Relaxed structures: Pm-3m LuPd(110) on Im-3m Ra(110)

7 cells of LuPd(110) on 6 of Ra(110), with [1-1-2] along [1-13]; the film is strained by +4.1% and −3.6% in the plane and +0.1% along its normal. The learned potential PET-MAD placed the film on the substrate, for up to three pairs of terminations. DFT then relaxed up to 6 Å on each side of the interface, with the rest of the substrate held and the rest of the film rigid, and the same atoms of each slab alone.

The interface (35 Lu, 35 Pd and 24 Ra atoms), relaxed in r2SCAN+rVV10:
94
Lattice="1.5002 8.4865 0 -13.502 0 0 0 0 38.4" pbc="T T F"
Ra -11.942 2.118 7.231
Ra -7.441 2.118 7.231
Ra -2.94 2.118 7.231
Ra -8.941 6.362 7.231
Ra -4.441 6.362 7.231
Ra 0.06 6.362 7.231
Ra -9.001 0 11.134
Ra -4.501 0 11.134
Ra 0 0 11.134
Ra -10.502 4.243 11.134
Ra -6.001 4.243 11.134
Ra -1.5 4.243 11.134
Ra -12.022 2.075 14.756
Ra -3.025 2.082 14.772
Ra -7.5 2.169 14.774
Ra 0.002 6.309 14.798
Ra -8.945 6.425 14.772
Ra -4.474 6.371 14.782
Ra -10.622 4.362 18.191
Ra -11.684 8.143 18.446
Ra -9.165 0.542 18.569
Ra -1.313 3.718 18.573
Ra -6.14 4.53 18.612
Ra -2.894 8.326 18.633
Lu -11.447 2.833 21.54
Lu -9.08 5.345 21.548
Lu -1.069 6.52 21.547
Lu -5.924 1.707 21.599
Pd -8.683 2.296 21.634
Lu -3.527 4.134 21.635
Pd -11.817 5.952 21.623
Pd -9.509 8.317 21.631
Pd -3.111 1.135 21.658
Pd -3.877 7.125 21.699
Lu -6.651 7.653 21.7
Lu -0.344 0.546 21.77
Pd -0.741 3.506 21.783
Pd -6.294 4.707 21.823
Pd -7.038 0.498 23.943
Lu -9.84 1.063 23.939
Pd -4.712 2.907 23.937
Pd -10.259 4.105 23.886
Pd -2.291 5.342 23.913
Lu -2.738 8.362 23.943
Pd -12.607 1.761 23.982
Lu -1.94 2.319 24.019
Lu -7.513 3.488 23.986
Lu 0.494 4.724 23.954
Lu -5.072 5.928 24.029
Pd -7.896 6.478 23.957
Lu -10.665 7.132 23.956
Pd 0.025 7.67 23.957
Lu -0.29 0.474 26.353
Pd -3.076 1.08 26.353
Lu -5.862 1.686 26.353
Pd -8.648 2.292 26.353
Lu -11.434 2.899 26.353
Pd -0.718 3.505 26.353
Lu -3.504 4.111 26.353
Pd -6.291 4.717 26.353
Lu -9.077 5.323 26.353
Pd -11.863 5.93 26.353
Lu -1.147 6.536 26.353
Pd -3.933 7.142 26.353
Lu -6.719 7.748 26.353
Pd -9.505 8.354 26.353
Lu -9.823 1.077 28.704
Lu -1.893 2.289 28.704
Lu -7.465 3.502 28.704
Lu 0.465 4.714 28.704
Lu -5.108 5.926 28.704
Lu -10.68 7.139 28.704
Lu -2.75 8.351 28.704
Pd -7.035 0.469 28.846
Pd -12.607 1.682 28.846
Pd -4.677 2.894 28.846
Pd -10.249 4.106 28.846
Pd -2.32 5.319 28.846
Pd -7.892 6.531 28.846
Pd 0.038 7.743 28.846
Pd -3.069 1.077 30.927
Pd -8.641 2.29 30.927
Pd -0.711 3.502 30.927
Pd -6.283 4.715 30.927
Pd -11.856 5.927 30.927
Pd -3.926 7.139 30.927
Pd -9.498 8.352 30.927
Lu -0.279 0.47 31.174
Lu -5.851 1.682 31.174
Lu -11.423 2.895 31.174
Lu -3.493 4.107 31.174
Lu -9.066 5.32 31.174
Lu -1.136 6.532 31.174
Lu -6.708 7.744 31.174

The strained slab of Pm-3m LuPd(110) alone (35 Lu and 35 Pd atoms), relaxed in r2SCAN+rVV10:
70
Lattice="1.5002 8.4865 0 -13.502 0 0 0 0 23.04" pbc="T T F"
Lu -0.283 0.479 6.74
Lu -5.856 1.692 6.74
Lu -11.428 2.904 6.74
Lu -3.498 4.116 6.74
Lu -9.07 5.329 6.74
Lu -1.14 6.541 6.74
Lu -6.713 7.753 6.74
Pd -3.07 1.085 6.97
Pd -8.642 2.297 6.97
Pd -0.713 3.51 6.97
Pd -6.285 4.722 6.97
Pd -11.857 5.934 6.97
Pd -3.927 7.147 6.97
Pd -9.5 8.359 6.97
Pd -7.035 0.479 9.064
Pd -12.608 1.691 9.064
Pd -4.678 2.903 9.064
Pd -10.25 4.116 9.064
Pd -2.32 5.328 9.064
Pd -7.893 6.54 9.064
Pd 0.037 7.753 9.064
Lu -9.822 1.085 9.151
Lu -1.892 2.298 9.151
Lu -7.465 3.51 9.151
Lu 0.465 4.722 9.151
Lu -5.107 5.935 9.151
Lu -10.679 7.147 9.151
Lu -2.75 8.359 9.151
Lu -0.286 0.48 11.518
Pd -3.072 1.086 11.518
Lu -5.859 1.692 11.518
Pd -8.645 2.299 11.518
Lu -11.431 2.905 11.518
Pd -0.715 3.511 11.518
Lu -3.501 4.117 11.518
Pd -6.287 4.723 11.518
Lu -9.073 5.33 11.518
Pd -11.86 5.936 11.518
Lu -1.144 6.542 11.518
Pd -3.93 7.148 11.518
Lu -6.716 7.754 11.518
Pd -9.502 8.36 11.518
Lu -9.819 1.083 13.869
Lu -1.89 2.295 13.869
Lu -7.462 3.508 13.869
Lu 0.468 4.72 13.869
Lu -5.104 5.932 13.869
Lu -10.677 7.145 13.869
Lu -2.747 8.357 13.869
Pd -7.031 0.475 14.011
Pd -12.604 1.688 14.011
Pd -4.674 2.9 14.011
Pd -10.246 4.112 14.011
Pd -2.316 5.325 14.011
Pd -7.888 6.537 14.011
Pd 0.041 7.75 14.011
Pd -3.065 1.084 16.092
Pd -8.637 2.296 16.092
Pd -0.708 3.508 16.092
Pd -6.28 4.721 16.092
Pd -11.852 5.933 16.092
Pd -3.922 7.145 16.092
Pd -9.495 8.358 16.092
Lu -0.275 0.476 16.339
Lu -5.848 1.688 16.339
Lu -11.42 2.901 16.339
Lu -3.49 4.113 16.339
Lu -9.062 5.326 16.339
Lu -1.133 6.538 16.339
Lu -6.705 7.75 16.339
